Relaxed structures from a DFT study of these cases:
- Mo(CO)6 adsorbed on a full inhibitor layer of butylamine (bound by BuNH2 → C4H10N* + ½ H2; 6.1 per nm²) on bare W(110)
- Mo(CO)6 adsorbed on a full inhibitor layer of butylamine (bound by BuNH2 → C4H10N* + ½ H2; 6.1 per nm²), less one molecule per cell, on bare W(110)
- the reaction Mo(CO)6 → Mo(CO)5* + CO* at a full inhibitor layer of butylamine (bound by BuNH2 → C4H10N* + ½ H2; 6.1 per nm²), less one molecule per cell, on bare W(110)

They can include metastable forms and reference structures, such as a clean host or a free molecule. Learned potentials proposed many of the starting structures, and made any amorphous part.

A slab (C42H90MoN9O6W84), relaxed in r2SCAN+rVV10 with the first 42 atoms held:
232
Lattice="12.9382 0 0 -5.9863 11.47 0 0 0 32.5" pbc="T T F"
W 3.862 0.273 6
W 11.586 0.819 6
W 6.373 1.365 6
W 1.159 1.912 6
W 8.883 2.458 6
W 3.669 3.004 6
W -1.545 3.55 6
W 6.179 4.096 6
W 0.965 4.643 6
W 8.69 5.189 6
W 3.476 5.735 6
W -1.738 6.281 6
W 5.986 6.827 6
W 0.772 7.374 6
W 8.497 7.92 6
W 3.283 8.466 6
W -1.931 9.012 6
W 5.793 9.558 6
W 0.579 10.104 6
W -4.635 10.651 6
W 3.09 11.197 6
W 0 0 8.235
W 7.724 0.546 8.235
W 2.51 1.092 8.235
W 10.235 1.639 8.235
W 5.021 2.185 8.235
W -0.193 2.731 8.235
W 7.531 3.277 8.235
W 2.317 3.823 8.235
W 10.042 4.37 8.235
W 4.828 4.916 8.235
W -0.386 5.462 8.235
W 7.338 6.008 8.235
W 2.124 6.554 8.235
W -3.09 7.101 8.235
W 4.635 7.647 8.235
W -0.579 8.193 8.235
W 7.145 8.739 8.235
W 1.931 9.285 8.235
W -3.283 9.832 8.235
W 4.441 10.378 8.235
W -0.772 10.924 8.235
W -1.547 3.547 10.444
W 8.679 5.181 10.447
W 3.856 0.26 10.506
W 11.589 0.816 10.473
W 6.375 1.377 10.454
W 1.159 1.914 10.476
W 8.892 2.464 10.465
W 3.669 3.007 10.483
W 6.166 4.105 10.459
W 0.974 4.632 10.47
W 3.463 5.739 10.488
W -1.718 6.276 10.462
W 5.978 6.848 10.477
W 0.772 7.379 10.502
W 8.487 7.939 10.451
W 3.282 8.47 10.468
W -1.913 9.006 10.477
W 5.801 9.556 10.453
W 0.564 10.094 10.512
W -4.643 10.646 10.474
W 3.097 11.181 10.453
W 7.704 0.654 12.639
W 10.284 1.571 12.626
W 5.031 2.257 12.643
W 7.584 3.263 12.633
W 4.846 4.882 12.649
W -0.422 5.439 12.648
W 7.26 6.026 12.623
W -3.248 6.942 12.567
W -5.922 11.441 12.624
W 2.618 1.179 12.667
W -0.173 2.696 12.666
W 2.248 3.898 12.691
W 10.07 4.291 12.65
W 2.146 6.547 12.685
W 4.571 7.727 12.682
W 1.88 9.319 12.69
W -3.228 9.813 12.733
W 4.419 10.371 12.663
W 7.059 8.692 12.826
W -0.642 10.949 12.776
W -0.714 8.069 12.939
C -4.11 10.934 14.034
C -2.557 8.225 14.116
C 0.17 9.461 14.129
N 9.975 0.157 14.34
N 3.85 1.912 14.403
N 0.936 2.967 14.422
N 9.041 3.496 14.351
N 6.296 5.178 14.367
N 3.503 6.943 14.409
N 6.83 0.54 14.501
N -0.532 6.486 14.454
H 6.589 4.226 14.606
O -3.186 7.146 14.616
O 1.092 0.231 14.652
H 1.397 2.102 14.681
H 9.209 2.555 14.698
H 3.786 6.001 14.68
O 1.387 9.503 14.712
H 3.068 11.368 14.684
H -1.481 6.429 14.828
N 7.252 8.722 14.782
H 4.065 1.067 14.942
H 1.09 11.124 14.954
H 2.938 3.731 15.059
H 8.113 8.252 15.073
H -2.573 4.943 15.162
H 10.971 1.734 15.272
H 4.65 3.656 15.307
H 5.93 2.239 15.395
C 3.745 3.052 15.367
C 9.427 4.443 15.442
Mo -1.814 9.714 15.413
H 11.718 0.194 15.522
C 10.746 0.68 15.478
H -0.418 4.106 15.512
H 8.692 5.238 15.503
H 1.202 5.93 15.469
C 6.722 1.522 15.596
H 7.636 2.117 15.639
C 6.424 5.934 15.646
C 0.36 6.604 15.62
H 5.699 9.765 15.627
C 0.472 3.512 15.711
H 7.364 6.49 15.652
H 5.647 6.69 15.686
H 0.77 7.611 15.685
C 3.484 7.728 15.678
H 4.402 8.319 15.741
H 2.661 8.432 15.651
C 6.711 9.465 15.899
H 7.29 10.388 16.023
H 1.228 4.183 16.127
H -0.741 1.924 16.5
H 9.08 1.162 16.725
H 0.936 1.652 16.732
C -2.729 8.658 16.747
C -2.729 10.924 16.66
C 10.014 0.604 16.805
H 2.629 1.949 16.785
C 0.175 2.433 16.756
C 3.516 2.568 16.786
H 10.559 3.179 16.755
C 9.635 3.759 16.786
H 7.238 4.314 16.789
H 5.512 4.381 16.803
H -0.897 5.314 16.782
H 2.465 6.24 16.84
C -0.468 9.489 16.806
H 5.534 0.333 16.899
C 6.507 0.826 16.928
H 8.828 3.042 16.937
C 6.398 5.007 16.858
H 4.19 6.115 16.912
C -0.434 6.294 16.882
C 3.372 6.834 16.908
H -1.258 7.003 16.915
H 2.845 10.265 16.887
H 7.232 0.015 17.024
H 4.328 1.895 17.056
H 7.587 8.052 17.23
C 6.748 8.743 17.234
H 5.855 8.136 17.35
H 4.528 10.027 17.262
C 3.7 10.715 17.401
H 10.615 1.157 17.531
O -3.333 11.389 17.545
O -3.197 8.072 17.638
H 2.493 4.241 17.656
O 0.252 9.349 17.706
C 3.351 3.611 17.884
H 4.192 4.296 17.925
H -2.477 5.406 17.924
C 9.65 4.687 17.994
H 8.747 5.289 17.983
H 5.973 2.586 18.056
C 6.582 1.688 18.175
C 0.046 2.964 18.178
H -0.766 3.691 18.22
C 6.439 5.736 18.202
C 0.333 6.371 18.189
H 7.321 6.375 18.237
H 0.938 7.27 18.176
C 3.357 7.629 18.212
H 2.516 8.323 18.174
H 7.606 2.045 18.323
H 1.023 5.53 18.251
H 5.6 6.424 18.26
H 4.243 8.263 18.259
H -5.054 10.168 18.349
C 6.912 9.678 18.426
H 6.171 10.481 18.382
H 0.939 3.516 18.452
C 3.407 10.882 18.89
H 8.765 0.287 19.062
H 0.583 1.084 19.115
H 11.79 1.386 19.101
C -0.174 1.866 19.21
H 2.483 2.144 19.24
H 5.079 0.597 19.288
C 3.192 2.971 19.259
C 9.741 3.932 19.318
H 2.899 10.021 19.323
C 6.118 0.914 19.404
H 8.995 3.137 19.381
H 7.236 4.13 19.437
C 6.428 4.856 19.444
C -0.533 6.405 19.442
H -1.286 7.194 19.375
H 4.333 11.04 19.449
H 6.71 0.01 19.548
H 10.711 3.458 19.458
C 3.292 6.821 19.505
H 4.14 2.567 19.612
H 5.494 4.304 19.555
H -1.051 5.462 19.615
H 2.417 6.177 19.551
H 4.168 6.187 19.639
C 6.814 8.958 19.765
H 7.595 8.197 19.851
H 5.849 8.458 19.888
H 2.848 3.7 19.997
H -0.121 2.266 20.226
H 9.577 4.605 20.162
H 6.191 1.518 20.311
H 6.547 5.476 20.336
H 0.082 6.605 20.323
H 3.248 7.496 20.363
H 6.936 9.653 20.598

A slab (C38H80MoN8O6W84), relaxed in r2SCAN+rVV10 with the first 42 atoms held:
217
Lattice="12.9382 0 0 -5.9863 11.47 0 0 0 32.5" pbc="T T F"
W 3.862 0.273 6
W 11.586 0.819 6
W 6.373 1.365 6
W 1.159 1.912 6
W 8.883 2.458 6
W 3.669 3.004 6
W -1.545 3.55 6
W 6.179 4.096 6
W 0.965 4.643 6
W 8.69 5.189 6
W 3.476 5.735 6
W -1.738 6.281 6
W 5.986 6.827 6
W 0.772 7.374 6
W 8.497 7.92 6
W 3.283 8.466 6
W -1.931 9.012 6
W 5.793 9.558 6
W 0.579 10.104 6
W -4.635 10.651 6
W 3.09 11.197 6
W 0 0 8.235
W 7.724 0.546 8.235
W 2.51 1.092 8.235
W 10.235 1.639 8.235
W 5.021 2.185 8.235
W -0.193 2.731 8.235
W 7.531 3.277 8.235
W 2.317 3.823 8.235
W 10.042 4.37 8.235
W 4.828 4.916 8.235
W -0.386 5.462 8.235
W 7.338 6.008 8.235
W 2.124 6.554 8.235
W -3.09 7.101 8.235
W 4.635 7.647 8.235
W -0.579 8.193 8.235
W 7.145 8.739 8.235
W 1.931 9.285 8.235
W -3.283 9.832 8.235
W 4.441 10.378 8.235
W -0.772 10.924 8.235
W 0.768 7.368 10.447
W 3.853 0.257 10.458
W 11.587 0.823 10.475
W 6.374 1.368 10.47
W 1.167 1.925 10.46
W 8.885 2.459 10.487
W 3.685 3.026 10.461
W -1.55 3.539 10.464
W 6.186 4.113 10.479
W 0.974 4.638 10.478
W 8.69 5.189 10.482
W 3.482 5.741 10.495
W -1.743 6.272 10.483
W 5.99 6.838 10.503
W 8.494 7.913 10.494
W 3.283 8.468 10.475
W -1.94 9.006 10.491
W 5.787 9.54 10.458
W 0.567 10.103 10.466
W -4.646 10.633 10.471
W 3.096 11.209 10.46
W -0.357 5.435 12.547
W 1.886 9.286 12.537
W 0.032 0.03 12.557
W 2.541 1.057 12.558
W 5.028 2.227 12.575
W 7.632 0.553 12.674
W 10.284 1.597 12.667
W -0.143 2.703 12.719
W 7.596 3.228 12.657
W 2.357 3.857 12.707
W 10.069 4.321 12.693
W 4.871 4.86 12.693
W 7.342 6.07 12.691
W 2.121 6.529 12.687
W -3.07 7.008 12.672
W 4.588 7.767 12.679
W -0.583 8.201 12.682
W 7.121 8.734 12.725
W -3.322 9.887 12.698
W 4.399 10.408 12.683
W -0.814 10.887 12.698
N 6.364 0.061 14.42
N 10.186 0.253 14.409
N 1.161 3.174 14.409
N 8.918 3.575 14.419
N 6.158 5.365 14.402
N 3.268 7.211 14.37
N -1.712 7.478 14.398
N -4.526 9.213 14.419
H 6.463 4.45 14.733
H -1.438 6.559 14.746
H 9.27 0.039 14.8
H 5.694 2.011 14.838
H 1.482 2.284 14.792
H 9.15 2.641 14.756
H 3.562 6.354 14.833
H -4.22 8.308 14.775
H 2.359 9.02 14.948
H 0.635 10.694 14.94
H 12.005 0.906 15.183
H 0.475 4.988 15.188
H 8.645 5.453 15.305
H 5.51 7.133 15.331
H -2.213 9.302 15.309
H -5.284 10.973 15.264
H 3.878 0.407 15.437
C 5.9 1.066 15.387
C 2.862 8.151 15.42
C 11.147 0.316 15.523
C 0.902 4.046 15.562
C 9.025 4.467 15.592
C 5.934 6.166 15.616
C -1.694 8.377 15.568
C -4.766 10.066 15.593
H 5.516 10.774 15.741
H 10.089 4.615 15.839
H -0.657 8.674 15.79
H 3.752 8.573 15.914
H 1.854 4.313 16.047
H 1.007 7.226 15.965
H -3.808 10.409 16.01
H 6.714 1.33 16.082
H -0.993 3.222 16.098
H 6.899 6.394 16.087
C 4.66 0.666 16.164
H 4.079 5.205 16.174
H 6.396 9.078 16.297
H 3.905 2.651 16.431
C 1.944 7.52 16.455
H 10.131 1.886 16.571
C -0.023 3.398 16.577
H 7.252 3.781 16.608
C 5.054 5.438 16.624
H -3.302 7.376 16.589
C 7.384 9.354 16.687
C 10.568 0.909 16.792
H 0.376 2.41 16.844
C 8.309 3.947 16.833
H 5.489 4.456 16.838
H 2.402 6.592 16.814
C -2.287 7.729 16.807
H -1.125 11.234 16.752
H 7.879 8.405 16.928
H 2.626 11.439 16.944
H -1.71 6.827 17.048
C 4.176 1.796 17.063
H 8.705 2.964 17.112
H 2.15 1.073 17.296
H 1.079 9.297 17.314
H 3.977 10.443 17.436
H 11.391 1.107 17.484
C 3.581 11.462 17.485
H -0.659 5.185 17.577
C 1.675 8.436 17.642
H 5 2.138 17.705
H 6.808 11.147 17.729
C -0.188 4.232 17.84
H 8.006 5.86 17.766
H 4.398 7.152 17.759
H -2.889 9.549 17.77
C 2.989 1.39 17.921
C 4.864 6.177 17.94
C 8.456 4.893 18.018
C -2.296 8.662 18.01
H 2.624 8.851 17.998
C 7.247 10.173 17.965
H 0.803 4.489 18.234
H 9.519 5.098 18.186
H -1.278 9.024 18.188
H 5.843 6.391 18.382
H -4.698 10.389 18.369
H 3.034 5.162 18.506
H 0.059 7.248 18.483
H 3.244 0.544 18.565
H 2.642 2.208 18.56
H 10.94 3.279 18.57
H 5.402 9.273 18.678
C 0.986 7.729 18.801
O 0.182 11.32 18.783
C 9.327 0.365 18.942
C -1 3.541 18.927
C 4.026 5.366 18.919
H 8.811 1.324 19.029
C 6.415 9.476 19.033
H 6.78 4.09 19.138
H 4.493 4.4 19.121
H -3.859 7.642 19.112
H -0.514 2.614 19.246
H 1.63 6.953 19.218
C 7.829 4.354 19.296
C -2.838 7.999 19.268
H 6.86 8.517 19.31
H 10.276 0.448 19.478
H 2.734 11.084 19.451
H 8.348 3.456 19.639
H -2.228 7.137 19.554
H 0.741 8.425 19.607
H -1.115 4.177 19.807
H 3.896 5.878 19.874
H 6.34 10.08 19.94
C -0.224 11.358 19.851
H 7.868 5.087 20.105
H -2.856 8.689 20.114
O -3.933 11.251 21.014
C -2.825 11.328 21.28
O 4.975 3.192 21.457
C 5.03 2.057 21.581
Mo 5.147 0.02 21.798
C -0.705 9.45 22.034
O -0.623 8.321 22.183
C 7.122 0.216 22.325
O 8.221 0.336 22.609
C 4.619 0.205 23.778
O 4.343 0.313 24.88

A slab (C38H80MoN8O6W84), relaxed in r2SCAN+rVV10 with the first 42 atoms held:
217
Lattice="12.9382 0 0 -5.9863 11.47 0 0 0 32.5" pbc="T T F"
W 3.862 0.273 6
W 11.586 0.819 6
W 6.373 1.365 6
W 1.159 1.912 6
W 8.883 2.458 6
W 3.669 3.004 6
W -1.545 3.55 6
W 6.179 4.096 6
W 0.965 4.643 6
W 8.69 5.189 6
W 3.476 5.735 6
W -1.738 6.281 6
W 5.986 6.827 6
W 0.772 7.374 6
W 8.497 7.92 6
W 3.283 8.466 6
W -1.931 9.012 6
W 5.793 9.558 6
W 0.579 10.104 6
W -4.635 10.651 6
W 3.09 11.197 6
W 0 0 8.235
W 7.724 0.546 8.235
W 2.51 1.092 8.235
W 10.235 1.639 8.235
W 5.021 2.185 8.235
W -0.193 2.731 8.235
W 7.531 3.277 8.235
W 2.317 3.823 8.235
W 10.042 4.37 8.235
W 4.828 4.916 8.235
W -0.386 5.462 8.235
W 7.338 6.008 8.235
W 2.124 6.554 8.235
W -3.09 7.101 8.235
W 4.635 7.647 8.235
W -0.579 8.193 8.235
W 7.145 8.739 8.235
W 1.931 9.285 8.235
W -3.283 9.832 8.235
W 4.441 10.378 8.235
W -0.772 10.924 8.235
W 1.147 1.935 10.415
W -1.559 3.553 10.441
W 5.785 9.526 10.436
W 0.574 10.1 10.448
W 3.097 11.21 10.437
W 3.862 0.269 10.479
W 11.572 0.812 10.46
W 6.361 1.351 10.461
W 8.88 2.457 10.466
W 3.666 3.017 10.538
W 6.189 4.094 10.478
W 0.983 4.635 10.526
W 8.704 5.194 10.459
W -1.741 6.281 10.456
W 5.996 6.826 10.487
W 0.765 7.358 10.467
W 8.513 7.924 10.487
W 3.286 8.46 10.473
W -1.932 9.036 10.505
W -4.639 10.65 10.478
W 3.469 5.725 10.559
W 1.888 9.299 12.512
W 6.914 11.404 12.513
W 7.67 0.546 12.617
W -0.212 2.653 12.632
W 7.614 3.199 12.633
W 10.102 4.332 12.637
W -0.365 5.381 12.597
W 7.422 6.071 12.648
W -0.568 8.177 12.627
W 2.359 1.089 12.688
W 10.243 1.561 12.679
W 5.037 2.242 12.709
W 2.103 6.632 12.749
W -3.029 7.023 12.655
W 4.611 7.755 12.675
W 7.149 8.718 12.719
W 4.381 10.405 12.685
W 5.014 4.994 12.777
W -3.355 9.821 12.793
W -0.757 10.946 12.764
W 2.474 3.856 13.017
C 3.534 0.206 14.091
C 1.374 2.419 14.142
C 4.294 3.38 14.202
N 9.026 3.515 14.347
H 0.46 4.427 14.335
N 1.117 5.239 14.257
N 10.175 0.225 14.436
N 6.442 5.419 14.416
N -1.595 7.355 14.372
N 3.401 7.362 14.432
O -2.064 10.433 14.417
N 0.723 11.394 14.42
O 3.838 4.631 14.481
N -4.618 9.114 14.459
H -1.475 6.36 14.585
O 0.135 2.577 14.651
H 9.227 2.572 14.69
H 9.241 0.061 14.808
H 6.695 4.498 14.777
H -4.262 8.229 14.815
H 0.896 10.466 14.803
H 2.754 9.307 14.911
H 3.684 6.547 14.966
H 8.952 5.414 15.238
H 5.912 7.262 15.247
H 12.033 0.702 15.294
H -5.372 10.874 15.304
C 3.313 8.485 15.395
H 5.771 1.48 15.507
H 7.51 1.576 15.482
Mo 3.088 1.913 15.464
C 9.239 4.398 15.525
H 4.326 8.886 15.543
H -1.074 9.104 15.456
C 11.074 0.289 15.61
C 6.675 0.87 15.563
C 6.308 6.3 15.59
C -1.212 8.043 15.633
C -4.815 9.99 15.62
H 10.316 4.427 15.748
C 1.304 5.587 15.69
H 1.339 6.666 15.754
H -0.232 7.648 15.915
H 2.279 5.205 16.003
H 7.316 6.516 15.967
H -3.842 10.349 15.953
H 5.253 10.741 15.98
H 0.028 3.995 16.399
H 10.699 2.198 16.526
H -0.693 5.591 16.523
H 4.428 5.688 16.486
H 7.422 3.905 16.57
C 0.247 5.038 16.637
H 6.381 9.157 16.585
C 3.648 0.541 16.734
H 9.389 1.029 16.688
C 10.481 1.142 16.728
C 1.599 1.795 16.701
C 5.485 5.745 16.748
H -3.006 8.524 16.723
C 8.495 3.947 16.77
H -2.548 6.826 16.809
C -2.154 7.848 16.812
C 2.716 8.214 16.778
H 1.623 8.283 16.75
C 7.445 9.3 16.796
C 6.735 0.174 16.911
H 7.865 8.295 16.915
H 0.006 10.843 16.943
H 8.788 2.928 17.02
C 3.584 3.094 16.988
H 5.778 4.713 16.955
H 1.723 11.163 17.03
H 2.959 7.199 17.102
H 3.142 10.213 17.444
O -2.178 11.18 17.53
O 0.819 1.89 17.555
H 8.55 5.883 17.701
H 5.435 7.633 17.72
H 5.604 1.74 17.837
C 3.232 9.192 17.821
O 3.821 3.562 18.02
C 8.778 4.845 17.966
C 5.653 6.601 17.994
H 4.303 9.037 17.963
H -5.682 11.085 17.962
C 10.935 0.786 18.141
C 6.503 1.161 18.052
H 7.32 1.886 18.065
C 0.731 5.132 18.083
C -1.425 8.114 18.127
H -0.96 9.103 18.081
C 7.655 10.081 18.086
H 1.622 4.513 18.194
H 9.853 4.822 18.176
H -0.608 7.395 18.223
H -4.208 10.214 18.233
H 11.982 1.04 18.26
H 1.047 6.158 18.305
H 6.703 6.604 18.295
H 4.873 11.176 18.282
H -0.653 3.671 18.862
H 3.734 6.15 18.911
H 6.934 4.353 18.995
H 1.442 9.268 19.036
H 10.23 2.58 19.123
C -0.317 4.684 19.09
H -1.188 5.343 19.081
H 9.075 1.245 19.167
C 10.137 1.497 19.22
C 7.998 4.453 19.215
C 4.79 6.205 19.182
C 2.508 9.059 19.15
H -3.065 8.837 19.344
H 5.971 9.342 19.26
C 7.056 9.444 19.332
C 6.369 0.523 19.426
H -2.863 7.086 19.39
C -2.325 8.037 19.352
H -0.432 11.266 19.441
H 2.608 8.048 19.549
H 7.466 8.447 19.509
H 8.337 3.497 19.614
H 5.062 5.226 19.574
H 7.283 0.008 19.723
H 2.908 9.751 19.895
H 8.107 5.201 20.004
H 4.897 6.933 19.991
H 0.084 4.682 20.106
H 10.494 1.226 20.216
H 6.154 1.28 20.183
H 7.269 10.051 20.214
H -1.747 8.128 20.274

A slab (C38H80MoN8O6W84), relaxed in r2SCAN+rVV10 with the first 42 atoms held:
217
Lattice="12.9382 0 0 -5.9863 11.47 0 0 0 32.5" pbc="T T F"
W 3.862 0.273 6
W 11.586 0.819 6
W 6.373 1.365 6
W 1.159 1.912 6
W 8.883 2.458 6
W 3.669 3.004 6
W -1.545 3.55 6
W 6.179 4.096 6
W 0.965 4.643 6
W 8.69 5.189 6
W 3.476 5.735 6
W -1.738 6.281 6
W 5.986 6.827 6
W 0.772 7.374 6
W 8.497 7.92 6
W 3.283 8.466 6
W -1.931 9.012 6
W 5.793 9.558 6
W 0.579 10.104 6
W -4.635 10.651 6
W 3.09 11.197 6
W 0 0 8.235
W 7.724 0.546 8.235
W 2.51 1.092 8.235
W 10.235 1.639 8.235
W 5.021 2.185 8.235
W -0.193 2.731 8.235
W 7.531 3.277 8.235
W 2.317 3.823 8.235
W 10.042 4.37 8.235
W 4.828 4.916 8.235
W -0.386 5.462 8.235
W 7.338 6.008 8.235
W 2.124 6.554 8.235
W -3.09 7.101 8.235
W 4.635 7.647 8.235
W -0.579 8.193 8.235
W 7.145 8.739 8.235
W 1.931 9.285 8.235
W -3.283 9.832 8.235
W 4.441 10.378 8.235
W -0.772 10.924 8.235
W 1.152 1.929 10.433
W -1.552 3.57 10.448
W 5.801 9.537 10.449
W 0.564 10.101 10.445
W -4.623 10.627 10.445
W 3.102 11.207 10.437
W 3.857 0.266 10.494
W 11.565 0.806 10.464
W 6.358 1.352 10.457
W 8.88 2.456 10.473
W 3.666 3.019 10.503
W 6.185 4.091 10.471
W 0.978 4.658 10.515
W 8.7 5.187 10.465
W 3.466 5.726 10.541
W -1.747 6.291 10.456
W 5.996 6.823 10.488
W 0.756 7.353 10.472
W 8.507 7.921 10.484
W 3.291 8.467 10.468
W -1.926 9.024 10.504
W -0.25 2.71 12.518
W 1.892 9.305 12.503
W 7.66 0.553 12.611
W 7.585 3.194 12.641
W 10.088 4.314 12.633
W 7.392 6.053 12.646
W -3.039 7.006 12.646
W -0.534 8.126 12.632
W 6.916 11.422 12.59
W 2.424 1.093 12.658
W 10.205 1.539 12.692
W 5.015 2.253 12.7
W -0.312 5.39 12.737
W 2.184 6.689 12.713
W 4.638 7.758 12.677
W 7.157 8.707 12.726
W 4.369 10.392 12.709
W 4.963 4.944 12.765
W -3.328 9.803 12.771
W -0.774 10.925 12.753
W 2.325 3.829 12.914
C 3.464 0.156 14.142
C -0.232 1.178 14.099
C 4.044 3.346 14.197
N -1.567 7.168 14.316
N 9.02 3.511 14.35
N 0.778 4.516 14.394
O 3.701 4.657 14.396
N 6.385 5.363 14.396
N 3.389 7.291 14.426
O -2.059 10.393 14.415
N 0.703 11.381 14.4
N 10.031 0.099 14.491
N -4.6 9.085 14.459
H -1.536 6.166 14.567
H 9.047 0.009 14.727
H 9.207 2.568 14.703
H 0.334 3.657 14.72
H 6.634 4.438 14.752
H -4.26 8.185 14.793
H 0.881 10.45 14.774
O -0.49 2.095 14.873
H 3.661 6.437 14.906
H 2.835 9.226 15.023
H 8.945 5.414 15.227
H 5.865 7.201 15.248
H -1.007 8.937 15.336
H -5.229 10.866 15.36
H 5.707 1.419 15.529
H 7.44 1.572 15.487
Mo 3.224 1.827 15.539
C 9.243 4.403 15.52
H 1.251 6.255 15.476
C 3.295 8.331 15.471
C 6.633 0.834 15.557
C 6.263 6.236 15.577
C -1.169 7.883 15.558
H 10.322 4.437 15.73
C 1.141 5.188 15.667
H 4.318 8.628 15.732
C -4.748 9.933 15.652
H 5.807 11.427 15.667
C 4.731 11.435 15.802
H 7.275 6.45 15.946
H -0.205 7.473 15.863
H 2.115 4.817 15.997
H -3.752 10.2 16.01
H 4.469 10.452 16.202
H 10.67 1.988 16.517
H 4.397 5.583 16.475
H 6.381 9.165 16.539
C 1.582 1.816 16.557
H 7.447 3.887 16.589
H 1.486 8.009 16.621
H -2.981 8.433 16.589
H -0.227 3.873 16.676
H -0.755 5.543 16.673
C 5.453 5.67 16.737
H -2.548 6.735 16.744
C -2.141 7.751 16.722
C 10.294 1.005 16.82
H 9.2 1.054 16.82
C 8.521 3.961 16.78
C 0.127 4.903 16.773
C 2.57 7.955 16.764
C 7.443 9.26 16.792
C 6.734 0.094 16.874
C 3.614 0.487 16.899
H 7.819 8.239 16.926
H -0.022 10.788 16.918
H 1.71 11.044 16.907
H 5.772 4.649 16.958
H 2.8 6.918 17.024
C 3.666 2.955 17.098
H 8.847 2.959 17.05
O 0.724 1.84 17.347
H 8.53 5.918 17.67
H 5.376 7.575 17.675
H 2.829 9.896 17.667
O -2.202 11.209 17.772
C 2.956 8.847 17.941
H -5.653 11.057 17.941
H 5.688 1.603 17.986
H 7.42 1.768 18.027
C 8.788 4.892 17.954
C 5.611 6.551 17.968
C -1.434 8.051 18.04
H -0.982 9.046 17.979
C 6.613 1.031 18.07
O 3.882 3.407 18.146
H 4.022 8.731 18.147
C 7.633 10.035 18.088
C 10.775 0.688 18.232
H 1.637 4.449 18.222
H 9.866 4.902 18.157
C 0.739 5.069 18.161
H -0.609 7.344 18.16
H 11.86 0.745 18.252
H 1.071 6.102 18.297
H 6.663 6.577 18.261
H -4.235 10.129 18.28
H 4.521 11.127 18.486
H 3.716 6.03 18.89
H 10.433 2.67 19.032
H 6.971 4.339 18.999
H 1.101 8.783 19.065
H -0.49 3.627 19.19
C 8.028 4.503 19.216
C 4.764 6.154 19.166
C 2.16 8.565 19.208
H -3.112 8.754 19.219
H 5.877 9.332 19.168
C 10.215 1.63 19.285
C -0.211 4.678 19.282
H -1.125 5.277 19.262
H -2.838 7.015 19.334
C -2.34 7.986 19.26
C 6.956 9.426 19.307
C 6.648 0.313 19.409
H 9.133 1.527 19.378
H 2.252 7.522 19.511
H 7.347 8.428 19.524
H -0.153 11.06 19.484
H 1.602 11.246 19.546
H 8.42 3.582 19.647
H 5.087 5.205 19.592
H 4.824 6.914 19.948
H 8.095 5.282 19.978
H 2.516 9.178 20.038
H 6.544 1.02 20.235
H -1.77 8.137 20.179
H 7.121 10.046 20.191
H 10.652 1.432 20.266
H 0.252 4.817 20.26
